Relaxed structures from a DFT study of Sn on N's site at the coherent twin boundary on (111) in BN (F-43m)

They can include metastable forms and reference structures, such as a clean host or a free molecule. Learned potentials proposed many of the starting structures, and made any amorphous part.

A guest at one site (B192N191Sn, charge -1), relaxed in r2SCAN:
384
Lattice="7.6573 -4.4209 0 0 8.8419 0 0 0 33.382" pbc="T T T"
N 3.828 -2.21 1.523
N 6.381 -2.211 1.523
N 0 0 1.524
N 2.553 0 1.523
N 5.105 0 1.524
N 1.277 2.21 1.523
N 3.829 2.211 1.523
N 6.381 2.21 1.523
N 0 4.42 1.523
N 2.553 4.421 1.524
N 5.105 4.421 1.523
N 1.276 6.631 1.523
B 5.104 -2.947 2.047
B 1.277 -0.737 2.048
B 3.828 -0.737 2.047
B 6.381 -0.738 2.047
B 0 1.474 2.048
B 2.553 1.474 2.047
B 5.106 1.474 2.047
B 1.277 3.683 2.047
B 3.829 3.684 2.047
B 6.381 3.684 2.048
B 0 5.894 2.047
B 2.552 5.895 2.047
N 5.103 -2.946 3.598
N 1.277 -0.737 3.598
N 3.828 -0.736 3.598
N 6.381 -0.738 3.598
N 0 1.474 3.598
N 2.554 1.474 3.598
N 5.106 1.473 3.598
N 1.277 3.683 3.598
N 3.829 3.685 3.598
N 6.381 3.684 3.598
N 0 5.892 3.598
N 2.552 5.894 3.598
B 6.38 -3.683 4.123
B 2.553 -1.474 4.124
B 5.103 -1.473 4.123
B 1.278 0.737 4.123
B 3.831 0.738 4.123
B 6.382 0.734 4.123
B 0 2.947 4.124
B 2.555 2.948 4.123
B 5.105 2.947 4.124
B 1.276 5.155 4.123
B 3.827 5.159 4.123
B 0 7.366 4.123
N 6.378 -3.682 5.669
N 2.553 -1.474 5.674
N 5.101 -1.472 5.673
N 1.28 0.739 5.669
N 3.833 0.739 5.673
N 6.382 0.732 5.673
N 0 2.948 5.674
N 2.557 2.949 5.673
N 5.105 2.947 5.674
N 1.276 5.153 5.673
N 3.825 5.16 5.673
N 0 7.364 5.669
B 3.827 -2.209 6.204
B 6.374 -2.207 6.196
B 0 0 6.193
B 2.559 0.004 6.196
B 5.105 0 6.204
B 1.283 2.214 6.196
B 3.831 2.211 6.204
B 6.382 2.203 6.196
B 0 4.418 6.204
B 2.553 4.421 6.204
B 5.099 4.425 6.196
B 1.276 6.624 6.196
N 6.37 -2.201 7.738
N 0 0 7.725
N 2.567 0.004 7.738
N 1.287 2.22 7.738
N 6.378 2.196 7.738
N 5.091 4.425 7.738
N 1.28 6.617 7.738
N 3.828 -2.21 7.76
N 5.105 0 7.758
N 3.829 2.211 7.76
N 0 4.42 7.76
N 2.553 4.421 7.758
B 1.311 -0.757 8.245
B 0 1.513 8.245
B 6.347 3.664 8.245
B 5.104 -2.947 8.29
B 3.834 -0.737 8.293
B 6.379 -0.733 8.293
B 2.553 1.474 8.29
B 5.103 1.469 8.293
B 1.279 3.688 8.293
B 3.824 3.684 8.293
B 0 5.894 8.29
B 2.555 5.89 8.293
N 1.326 -0.765 9.769
N 0 1.53 9.769
N 6.332 3.656 9.769
N 5.103 -2.946 9.867
N 3.838 -0.737 9.865
N 6.377 -0.729 9.865
N 2.555 1.475 9.867
N 5.101 1.466 9.865
N 1.281 3.692 9.865
N 3.82 3.684 9.865
N 0 5.892 9.867
N 2.557 5.887 9.865
B 0 0 10.068
B 3.826 -2.209 10.405
B 6.374 -2.2 10.395
B 2.565 0.001 10.395
B 5.105 0 10.404
B 1.284 2.221 10.395
B 3.832 2.212 10.405
B 6.376 2.199 10.395
B 0 4.417 10.405
B 2.553 4.421 10.404
B 5.093 4.422 10.395
B 1.282 6.62 10.395
N 3.819 -2.205 11.972
N 6.319 -2.122 11.98
Sn 0 0 11.991
N 2.66 0.009 11.98
N 5.105 0 11.977
N 6.336 2.112 11.98
N 3.838 2.216 11.972
N 1.339 2.299 11.98
N 0 4.41 11.972
N 2.553 4.421 11.977
N 4.997 4.43 11.98
N 1.322 6.533 11.98
B 2.559 -1.478 12.501
B 5.08 -1.437 12.495
B 3.873 0.74 12.495
B 6.362 0.696 12.495
B 5.099 2.943 12.501
B 0 2.955 12.501
B 2.578 2.984 12.495
B 1.295 5.117 12.495
B 3.784 5.161 12.495
B 6.089 -3.515 12.633
B 1.569 0.905 12.633
B 0 7.03 12.633
N 2.55 -1.472 14.081
N 5.091 -1.463 14.093
N 3.846 0.744 14.093
N 6.379 0.718 14.093
N 0 2.944 14.081
N 5.108 2.949 14.081
N 2.567 2.958 14.093
N 1.279 5.139 14.093
N 3.812 5.165 14.093
N 6.316 -3.646 14.178
N 1.342 0.775 14.178
N 0 7.292 14.178
B 1.284 -0.741 14.619
B 3.828 -0.728 14.603
B 6.374 -0.742 14.603
B 0 1.482 14.619
B 5.113 1.47 14.603
B 1.283 3.679 14.603
B 3.83 3.693 14.603
B 6.374 3.68 14.619
B 2.545 5.891 14.603
B 5.076 -2.931 14.651
B 2.582 1.49 14.651
B 0 5.86 14.651
N 5.082 -2.934 16.214
N 1.28 -0.739 16.193
N 3.825 -0.733 16.184
N 6.38 -0.743 16.184
N 0 1.477 16.193
N 2.576 1.487 16.214
N 5.111 1.475 16.184
N 1.278 3.678 16.184
N 3.833 3.688 16.184
N 6.378 3.682 16.193
N 0 5.868 16.214
N 2.547 5.896 16.184
B 3.818 -2.204 16.708
B 6.376 -2.209 16.703
B 0 0 16.696
B 2.557 0.004 16.703
B 5.105 0 16.692
B 1.282 2.212 16.703
B 3.84 2.217 16.708
B 6.383 2.205 16.703
B 0 4.408 16.708
B 2.553 4.421 16.692
B 5.101 4.425 16.703
B 1.275 6.625 16.703
N 3.822 -2.207 18.276
N 6.38 -2.21 18.274
N 0 0 18.27
N 2.554 0.001 18.274
N 5.105 0 18.268
N 1.278 2.211 18.274
N 3.836 2.214 18.276
N 6.382 2.209 18.274
N 0 4.413 18.276
N 2.553 4.421 18.268
N 5.104 4.422 18.274
N 1.276 6.63 18.274
B 6.381 -3.684 18.782
B 2.55 -1.473 18.786
B 5.103 -1.473 18.782
B 1.277 0.737 18.782
B 3.831 0.738 18.782
B 6.382 0.734 18.782
B 0 2.944 18.786
B 2.555 2.948 18.782
B 5.107 2.948 18.786
B 1.276 5.155 18.782
B 3.827 5.159 18.782
B 0 7.368 18.782
N 6.381 -3.684 20.351
N 2.551 -1.473 20.354
N 5.104 -1.473 20.351
N 1.276 0.737 20.351
N 3.83 0.737 20.351
N 6.381 0.736 20.351
N 0 2.945 20.354
N 2.553 2.948 20.351
N 5.106 2.948 20.354
N 1.277 5.157 20.351
N 3.828 5.158 20.351
N 0 7.368 20.351
B 5.105 -2.947 20.863
B 1.276 -0.737 20.864
B 3.829 -0.737 20.864
B 6.381 -0.738 20.864
B 0 1.473 20.864
B 2.553 1.474 20.863
B 5.106 1.473 20.864
B 1.277 3.683 20.864
B 3.829 3.684 20.864
B 6.382 3.684 20.864
B 0 5.894 20.863
B 2.552 5.894 20.864
N 5.105 -2.947 22.429
N 1.276 -0.737 22.43
N 3.829 -0.737 22.43
N 6.381 -0.737 22.43
N 0 1.473 22.43
N 2.553 1.473 22.429
N 5.105 1.473 22.43
N 1.277 3.684 22.43
N 3.829 3.684 22.43
N 6.382 3.684 22.43
N 0 5.894 22.429
N 2.552 5.894 22.43
B 3.829 -2.211 22.943
B 6.381 -2.211 22.943
B 0 0 22.944
B 2.553 0 22.943
B 5.105 0 22.943
B 1.276 2.21 22.943
B 3.829 2.21 22.943
B 6.381 2.21 22.943
B 0 4.421 22.943
B 2.553 4.421 22.943
B 5.105 4.421 22.943
B 1.276 6.631 22.943
N 3.829 -2.211 24.507
N 6.381 -2.211 24.507
N 0 0 24.507
N 2.553 0 24.507
N 5.105 0 24.507
N 1.276 2.21 24.507
N 3.829 2.21 24.507
N 6.381 2.21 24.507
N 0 4.421 24.507
N 2.553 4.421 24.507
N 5.105 4.421 24.507
N 1.276 6.631 24.507
B 6.381 -3.684 25.027
B 2.553 -1.474 25.027
B 5.105 -1.474 25.027
B 1.276 0.737 25.027
B 3.829 0.737 25.027
B 6.381 0.737 25.027
B 0 2.947 25.027
B 2.553 2.947 25.027
B 5.105 2.947 25.027
B 1.276 5.158 25.027
B 3.829 5.158 25.027
B 0 7.368 25.027
N 6.381 -3.684 26.601
N 2.553 -1.474 26.601
N 5.105 -1.474 26.601
N 1.276 0.737 26.601
N 3.829 0.737 26.601
N 6.381 0.737 26.601
N 0 2.947 26.601
N 2.553 2.947 26.601
N 5.105 2.947 26.601
N 1.276 5.158 26.601
N 3.829 5.158 26.601
N 0 7.368 26.601
B 3.829 -2.211 27.121
B 6.381 -2.211 27.121
B 0 0 27.121
B 2.553 0 27.121
B 5.105 0 27.121
B 1.276 2.21 27.121
B 3.829 2.21 27.121
B 6.381 2.21 27.121
B 0 4.421 27.121
B 2.553 4.421 27.121
B 5.105 4.421 27.121
B 1.276 6.631 27.121
N 3.829 -2.211 28.679
N 6.381 -2.211 28.679
N 0 0 28.679
N 2.553 0 28.679
N 5.105 0 28.679
N 1.276 2.21 28.679
N 3.829 2.21 28.679
N 6.381 2.21 28.679
N 0 4.421 28.679
N 2.553 4.421 28.679
N 5.105 4.421 28.679
N 1.276 6.631 28.679
B 5.105 -2.947 29.198
B 1.276 -0.737 29.198
B 3.829 -0.737 29.198
B 6.381 -0.737 29.198
B 0 1.473 29.198
B 2.553 1.473 29.198
B 5.105 1.473 29.198
B 1.276 3.684 29.198
B 3.829 3.684 29.198
B 6.381 3.684 29.198
B 0 5.894 29.198
B 2.553 5.894 29.198
N 5.105 -2.947 30.755
N 1.276 -0.737 30.755
N 3.829 -0.737 30.755
N 6.381 -0.737 30.755
N 0 1.473 30.755
N 2.553 1.473 30.755
N 5.105 1.473 30.755
N 1.276 3.684 30.755
N 3.829 3.684 30.755
N 6.381 3.684 30.755
N 0 5.894 30.755
N 2.553 5.894 30.755
B 6.381 -3.684 31.276
B 2.553 -1.474 31.276
B 5.105 -1.474 31.276
B 1.276 0.737 31.276
B 3.829 0.737 31.276
B 6.381 0.737 31.276
B 0 2.947 31.276
B 2.553 2.947 31.276
B 5.105 2.947 31.276
B 1.276 5.158 31.276
B 3.829 5.158 31.276
B 0 7.368 31.276
N 6.381 -3.684 32.83
N 2.553 -1.474 32.83
N 5.105 -1.474 32.83
N 1.276 0.737 32.83
N 3.829 0.737 32.83
N 6.381 0.737 32.83
N 0 2.947 32.83
N 2.553 2.947 32.83
N 5.105 2.947 32.83
N 1.276 5.158 32.83
N 3.829 5.158 32.83
N 0 7.368 32.83
B 3.829 -2.211 33.353
B 6.381 -2.211 33.353
B 0 0 33.353
B 2.553 0 33.353
B 5.105 0 33.353
B 1.276 2.21 33.353
B 3.829 2.21 33.353
B 6.381 2.21 33.353
B 0 4.421 33.353
B 2.553 4.421 33.353
B 5.105 4.421 33.353
B 1.276 6.631 33.353

A guest at one site (B192N191Sn, charge -1), relaxed in r2SCAN:
384
Lattice="7.6573 -4.4209 0 0 8.8419 0 0 0 33.382" pbc="T T T"
N 6.36 -2.198 1.477
N 2.562 -0.005 1.489
N 5.104 0.004 1.509
N 7.656 -0.004 1.509
N 1.278 2.22 1.489
N 3.852 2.223 1.477
N 6.387 2.21 1.509
N 2.556 4.417 1.509
N 5.108 4.425 1.509
N 7.651 4.416 1.489
N 1.278 6.605 1.477
N 3.825 6.631 1.509
B 5.1 -2.942 2.034
B 7.626 -2.929 1.995
B 3.827 -0.736 2.038
B 6.375 -0.734 2.034
B 2.586 1.492 1.995
B 5.112 1.478 2.034
B 1.278 3.681 2.038
B 3.837 3.687 2.034
B 6.385 3.685 2.038
B 0.003 5.886 2.034
B 2.552 5.886 2.034
B 1.278 8.067 1.995
N 7.606 -2.917 3.501
N 2.607 1.504 3.501
N 1.278 8.044 3.501
N 3.83 -0.737 3.603
N 6.375 -0.731 3.596
N 5.115 1.477 3.596
N 1.278 3.684 3.603
N 3.838 3.69 3.596
N 6.382 3.684 3.603
N 0 5.885 3.596
N 2.555 5.885 3.596
N 5.097 5.898 3.596
B 1.278 0.737 3.772
B 5.107 -1.474 4.135
B 7.651 -1.462 4.124
B 3.844 0.737 4.124
B 6.382 0.737 4.131
B 5.105 2.947 4.135
B 7.652 2.934 4.124
B 2.562 2.959 4.124
B 1.278 5.158 4.135
B 3.83 5.158 4.131
B 6.368 5.158 4.124
B 2.56 7.355 4.124
N 5.115 -1.479 5.704
N 7.612 -1.376 5.711
Sn 1.278 0.737 5.701
N 3.939 0.728 5.711
N 6.382 0.737 5.705
N 5.097 2.942 5.704
N 7.597 2.857 5.711
N 2.601 3.045 5.711
N 6.274 5.149 5.711
N 1.278 5.168 5.704
N 3.83 5.157 5.705
N 2.615 7.278 5.711
B 6.374 -2.206 6.232
B 5.151 -0.003 6.225
B 7.639 0.04 6.225
B 3.838 2.215 6.232
B 6.357 2.173 6.225
B 5.061 4.417 6.225
B 2.574 4.461 6.225
B 1.278 6.622 6.232
B 3.855 6.594 6.225
B 2.843 -0.167 6.356
B 1.278 2.544 6.356
B 7.369 4.254 6.356
N 6.384 -2.212 7.812
N 5.123 -0.007 7.822
N 7.656 0.018 7.822
N 3.828 2.209 7.812
N 6.368 2.199 7.822
N 2.556 4.439 7.822
N 5.089 4.414 7.822
N 1.278 6.634 7.812
N 3.844 6.62 7.822
N 2.618 -0.037 7.9
N 1.277 2.284 7.9
N 7.594 4.384 7.9
B 7.652 -2.943 8.348
B 6.391 -0.732 8.337
B 2.561 1.477 8.348
B 5.106 1.464 8.337
B 7.65 1.478 8.337
B 3.822 3.688 8.337
B 2.562 5.899 8.337
B 5.106 5.885 8.337
B 1.277 8.097 8.348
B 3.859 -0.754 8.382
B 1.277 3.717 8.383
B 6.354 3.667 8.382
N 7.656 -2.946 9.937
N 6.389 -0.737 9.93
N 2.556 1.475 9.937
N 5.102 1.468 9.93
N 7.655 1.48 9.93
N 3.823 3.683 9.93
N 2.557 5.901 9.93
N 5.11 5.889 9.93
N 1.278 8.102 9.937
N 3.852 -0.749 9.957
N 1.278 3.709 9.957
N 6.361 3.671 9.957
B 6.384 -2.212 10.445
B 2.559 -0.003 10.448
B 1.278 2.217 10.448
B 3.828 2.209 10.445
B 7.653 4.418 10.448
B 1.277 6.633 10.445
B 3.837 -2.215 10.453
B 5.114 -0.004 10.453
B 6.375 2.206 10.453
B 0.001 4.429 10.453
B 2.554 4.429 10.453
B 5.099 4.417 10.453
N 6.382 -2.21 12.017
N 0 -0.001 12.018
N 2.555 -0.001 12.018
N 5.11 0 12.022
N 7.656 0.003 12.022
N 1.278 2.212 12.018
N 3.83 2.211 12.017
N 6.381 2.207 12.022
N 2.556 4.424 12.022
N 5.102 4.421 12.022
N 1.277 6.631 12.017
N 3.832 6.628 12.022
B 6.381 -3.684 12.528
B 2.554 -1.475 12.528
B 5.107 -1.474 12.53
B 1.277 0.737 12.527
B 3.831 0.737 12.529
B 6.382 0.737 12.535
B 0.001 2.948 12.528
B 2.554 2.948 12.528
B 5.105 2.947 12.53
B 1.277 5.159 12.53
B 3.83 5.158 12.535
B 0.001 7.367 12.528
N 6.382 -3.684 14.098
N 2.554 -1.474 14.098
N 5.107 -1.474 14.099
N 1.277 0.737 14.097
N 3.83 0.737 14.098
N 6.382 0.737 14.102
N 0.001 2.947 14.098
N 2.554 2.947 14.098
N 5.106 2.947 14.099
N 1.277 5.158 14.099
N 3.83 5.158 14.102
N 0.001 7.368 14.098
B 5.106 -2.947 14.612
B 1.277 -0.737 14.609
B 3.83 -0.737 14.61
B 6.382 -0.737 14.612
B 0.001 1.474 14.609
B 2.554 1.474 14.609
B 5.106 1.474 14.612
B 1.277 3.684 14.61
B 3.83 3.684 14.612
B 6.382 3.684 14.61
B 0.001 5.895 14.612
B 2.554 5.895 14.612
N 5.106 -2.947 16.177
N 1.277 -0.737 16.176
N 3.83 -0.737 16.177
N 6.382 -0.737 16.177
N 0.001 1.473 16.176
N 2.554 1.473 16.176
N 5.106 1.474 16.177
N 1.277 3.684 16.177
N 3.83 3.684 16.177
N 6.382 3.684 16.177
N 0.001 5.895 16.177
N 2.554 5.895 16.177
B 3.83 -2.21 16.691
B 6.383 -2.211 16.691
B 0.001 0 16.69
B 2.554 0 16.69
B 5.106 0 16.691
B 1.277 2.21 16.69
B 3.83 2.21 16.691
B 6.382 2.21 16.691
B 0.001 4.421 16.691
B 2.554 4.421 16.691
B 5.106 4.421 16.691
B 1.277 6.632 16.691
N 3.83 -2.211 18.255
N 6.382 -2.211 18.255
N 0.001 0 18.254
N 2.554 0 18.254
N 5.106 0 18.255
N 1.277 2.21 18.254
N 3.83 2.21 18.255
N 6.382 2.21 18.255
N 0.001 4.421 18.255
N 2.554 4.421 18.255
N 5.106 4.421 18.255
N 1.277 6.631 18.255
B 6.382 -3.684 18.77
B 2.554 -1.474 18.77
B 5.106 -1.474 18.77
B 1.277 0.737 18.77
B 3.83 0.737 18.77
B 6.382 0.737 18.77
B 0.001 2.947 18.77
B 2.554 2.947 18.77
B 5.106 2.947 18.77
B 1.277 5.158 18.77
B 3.83 5.158 18.77
B 0.001 7.368 18.77
N 6.382 -3.684 20.332
N 2.554 -1.474 20.332
N 5.106 -1.474 20.332
N 1.277 0.737 20.332
N 3.83 0.737 20.332
N 6.382 0.737 20.332
N 0.001 2.947 20.332
N 2.554 2.947 20.332
N 5.106 2.947 20.332
N 1.277 5.158 20.332
N 3.83 5.158 20.332
N 0.001 7.368 20.332
B 5.106 -2.947 20.849
B 1.277 -0.737 20.849
B 3.83 -0.737 20.849
B 6.382 -0.737 20.849
B 0.001 1.474 20.849
B 2.554 1.474 20.849
B 5.106 1.474 20.849
B 1.277 3.684 20.849
B 3.83 3.684 20.849
B 6.382 3.684 20.849
B 0.001 5.894 20.849
B 2.554 5.894 20.849
N 5.106 -2.947 22.409
N 1.277 -0.737 22.409
N 3.83 -0.737 22.409
N 6.382 -0.737 22.409
N 0.001 1.474 22.409
N 2.554 1.474 22.409
N 5.106 1.474 22.409
N 1.277 3.684 22.409
N 3.83 3.684 22.409
N 6.382 3.684 22.409
N 0.001 5.894 22.409
N 2.554 5.894 22.409
B 3.83 -2.211 22.927
B 6.382 -2.211 22.927
B 0.001 0 22.927
B 2.554 0 22.927
B 5.106 0 22.927
B 1.277 2.21 22.927
B 3.83 2.21 22.927
B 6.382 2.21 22.927
B 0.001 4.421 22.927
B 2.554 4.421 22.927
B 5.106 4.421 22.927
B 1.277 6.631 22.927
N 3.83 -2.211 24.484
N 6.382 -2.211 24.484
N 0.001 0 24.484
N 2.554 0 24.484
N 5.106 0 24.484
N 1.277 2.21 24.484
N 3.83 2.21 24.484
N 6.382 2.21 24.484
N 0.001 4.421 24.484
N 2.554 4.421 24.484
N 5.106 4.421 24.484
N 1.277 6.631 24.484
B 6.382 -3.684 25.01
B 2.554 -1.474 25.01
B 5.106 -1.474 25.01
B 1.277 0.737 25.009
B 3.83 0.737 25.01
B 6.382 0.737 25.009
B 0.001 2.947 25.01
B 2.554 2.947 25.01
B 5.106 2.947 25.01
B 1.277 5.158 25.01
B 3.83 5.158 25.009
B 0.001 7.368 25.01
N 6.382 -3.684 26.577
N 2.554 -1.474 26.577
N 5.106 -1.474 26.577
N 1.278 0.737 26.577
N 3.83 0.737 26.577
N 6.382 0.737 26.577
N 0.001 2.947 26.577
N 2.554 2.947 26.577
N 5.106 2.947 26.577
N 1.278 5.157 26.577
N 3.83 5.158 26.577
N 0.001 7.368 26.577
B 3.83 -2.211 27.102
B 6.382 -2.211 27.103
B 0.001 0 27.102
B 2.554 0 27.102
B 5.106 0 27.102
B 1.278 2.21 27.102
B 3.83 2.21 27.103
B 6.383 2.21 27.102
B 0.001 4.421 27.102
B 2.554 4.421 27.102
B 5.106 4.421 27.102
B 1.278 6.631 27.103
N 3.83 -2.211 28.654
N 6.382 -2.211 28.655
N 0.002 0 28.654
N 2.553 0 28.654
N 5.106 0 28.654
N 1.278 2.21 28.654
N 3.83 2.21 28.655
N 6.383 2.21 28.654
N 0.001 4.42 28.654
N 2.554 4.42 28.654
N 5.106 4.421 28.654
N 1.278 6.631 28.655
B 5.106 -2.947 29.179
B 1.278 -0.737 29.179
B 3.829 -0.737 29.178
B 6.382 -0.737 29.179
B 0.001 1.473 29.179
B 2.554 1.473 29.179
B 5.107 1.474 29.179
B 1.278 3.683 29.178
B 3.83 3.684 29.179
B 6.383 3.684 29.178
B 0.001 5.894 29.179
B 2.554 5.894 29.179
N 5.105 -2.947 30.73
N 1.278 -0.738 30.73
N 3.829 -0.736 30.727
N 6.381 -0.736 30.73
N 0.001 1.474 30.73
N 2.554 1.474 30.73
N 5.107 1.474 30.73
N 1.278 3.682 30.727
N 3.831 3.685 30.73
N 6.384 3.685 30.727
N 0.001 5.893 30.73
N 2.554 5.893 30.73
B 6.381 -3.684 31.255
B 2.554 -1.475 31.255
B 5.102 -1.472 31.254
B 1.278 0.737 31.257
B 3.831 0.737 31.255
B 6.382 0.737 31.257
B 0 2.948 31.255
B 2.555 2.948 31.255
B 5.11 2.949 31.254
B 1.278 5.153 31.254
B 3.83 5.158 31.257
B 0.001 7.367 31.255
N 6.38 -3.682 32.802
N 5.099 -1.47 32.801
N 7.655 -1.472 32.802
N 1.278 0.737 32.805
N 3.833 0.739 32.802
N 6.382 0.737 32.81
N 2.557 2.949 32.802
N 5.113 2.951 32.801
N 1.278 5.149 32.801
N 3.83 5.158 32.81
N 0.002 7.365 32.802
N 2.553 7.365 32.802
B 3.827 -2.21 33.336
B 6.371 -2.204 33.323
B 2.557 -0.002 33.33
B 5.104 0.002 33.336
B 1.278 2.214 33.33
B 3.842 2.217 33.323
B 6.386 2.211 33.336
B 0 4.417 33.336
B 2.555 4.417 33.336
B 5.109 4.423 33.336
B 7.655 4.419 33.33
B 1.278 6.618 33.323
